Relaxed structures: Fm-3m Au(100) on P-4m2 InGaP2(001) [zincblende (100)]

4 cells of Au(100) on 2 of InGaP2(001), with [01-1] along [110]; the film is strained by −3.1% and −3.1% in the plane and +4.7% along its normal. The learned potential PET-MAD placed the film on the substrate, for up to three pairs of terminations. DFT then relaxed up to 6 Å on each side of the interface, with the rest of the substrate held and the rest of the film rigid, and the same atoms of each slab alone.

The interface (Au24Ga8In8P16), relaxed in r2SCAN+rVV10:
56
Lattice="3.9847 3.9847 0 -3.9847 3.9847 0 0 0 48" pbc="T T F"
Ga -1.991 5.976 7.127
P -1.991 3.791 7.213
P 1.992 4.178 7.213
In -0.001 3.982 8.853
In -0.001 7.968 8.852
P -0.002 1.989 10.412
P 0.003 5.975 10.412
Ga -1.992 1.992 11.709
Ga 1.992 1.992 11.709
P -1.992 3.985 13.016
P 1.992 3.985 13.016
In 0 0 14.564
In 0 3.985 14.564
P 0 1.992 16.112
P 0 5.977 16.112
Ga -1.992 1.992 17.418
Ga 1.992 1.992 17.418
P -1.992 3.985 18.725
P 1.992 3.985 18.725
In 0 0 20.273
In 0 3.985 20.273
P 0 1.992 21.821
P 0 5.977 21.821
Ga -1.992 1.992 23.128
Ga 1.992 1.992 23.128
P -1.994 3.977 24.434
P 1.991 3.993 24.434
In -0.001 3.985 25.994
In 3.984 3.985 25.994
P 0.187 1.992 27.541
P -0.192 5.977 27.541
Ga 1.99 5.977 28.259
Au 0.194 1.992 29.997
Au -0.189 5.977 29.998
Au -1.989 3.853 30.09
Au 1.995 4.115 30.09
Au -1.99 1.992 32.249
Au -3.982 3.985 32.2
Au 0.003 3.984 32.2
Au -1.99 5.977 32.208
Au 0.013 1.992 34.316
Au -0.007 5.977 34.316
Au -1.989 3.982 34.374
Au 1.995 3.988 34.374
Au -1.989 1.992 36.474
Au -3.982 3.984 36.474
Au 0.003 3.984 36.474
Au -1.989 5.976 36.474
Au -0.001 1.986 38.642
Au -1.994 3.978 38.642
Au 1.991 3.978 38.642
Au -0.001 5.971 38.642
Au 0 3.979 40.806
Au -1.993 5.971 40.806
Au 1.992 5.971 40.806
Au 0 7.964 40.806

The strained slab of Fm-3m Au(100) alone (Au24), relaxed in r2SCAN+rVV10:
24
Lattice="3.9847 3.9847 0 -3.9847 3.9847 0 0 0 24" pbc="T T F"
Au 0.009 1.994 6.705
Au -1.983 3.986 6.705
Au 2.002 3.986 6.705
Au 0.009 5.978 6.705
Au -1.983 1.994 8.817
Au -3.975 3.986 8.817
Au 0.009 3.986 8.817
Au -1.983 5.979 8.817
Au 0.009 1.994 10.949
Au -1.983 3.986 10.949
Au 2.001 3.986 10.949
Au 0.009 5.979 10.949
Au -1.983 1.994 13.074
Au -3.976 3.986 13.074
Au 0.009 3.986 13.074
Au -1.983 5.978 13.074
Au 0.005 1.988 15.241
Au -1.988 3.98 15.241
Au 1.997 3.98 15.241
Au 0.005 5.973 15.241
Au -1.987 1.988 17.405
Au -3.979 3.981 17.405
Au 0.006 3.981 17.405
Au -1.987 5.973 17.405

The interface (Au24Ga8In8P16), relaxed in r2SCAN+rVV10:
56
Lattice="3.9847 3.9847 0 -3.9847 3.9847 0 0 0 48" pbc="T T F"
In -0.005 0.008 7.177
P -0.003 2.363 7.513
P -0.003 5.621 7.514
Ga 1.988 1.993 8.905
Ga 1.987 5.978 8.904
P -2.006 3.985 10.237
P 2.007 3.985 10.237
In 0 0 11.784
In 0 3.985 11.784
P 0 1.992 13.332
P 0 5.977 13.332
Ga -1.992 1.992 14.638
Ga 1.992 1.992 14.638
P -1.992 3.985 15.945
P 1.992 3.985 15.945
In 0 0 17.493
In 0 3.985 17.493
P 0 1.992 19.041
P 0 5.977 19.041
Ga -1.992 1.992 20.348
Ga 1.992 1.992 20.348
P -1.992 3.985 21.654
P 1.992 3.985 21.654
In 0 0 23.202
In 0 3.985 23.202
P 0 2.012 24.757
P 0 5.957 24.757
Ga -1.992 5.976 26.086
Ga 1.992 5.976 26.086
P -2.39 3.984 27.393
P 2.39 3.984 27.393
In 0 3.981 28.064
Au -2.155 3.979 29.901
Au 2.157 3.981 29.901
Au 0.002 2.072 30.084
Au 0 5.889 30.085
Au 0.002 3.98 32.185
Au -1.991 5.973 32.154
Au 1.994 5.973 32.154
Au 0.002 7.965 32.153
Au 0.002 1.991 34.319
Au -1.998 3.98 34.263
Au 2.003 3.981 34.263
Au 0.002 5.97 34.319
Au 0.002 3.98 36.419
Au -1.99 5.972 36.419
Au 1.995 5.972 36.419
Au 0.002 7.964 36.419
Au -0.002 1.982 38.587
Au -1.994 3.974 38.587
Au 1.99 3.974 38.587
Au -0.002 5.966 38.587
Au -0.001 3.974 40.751
Au -1.994 5.967 40.751
Au 1.991 5.967 40.751
Au -0.001 7.959 40.751
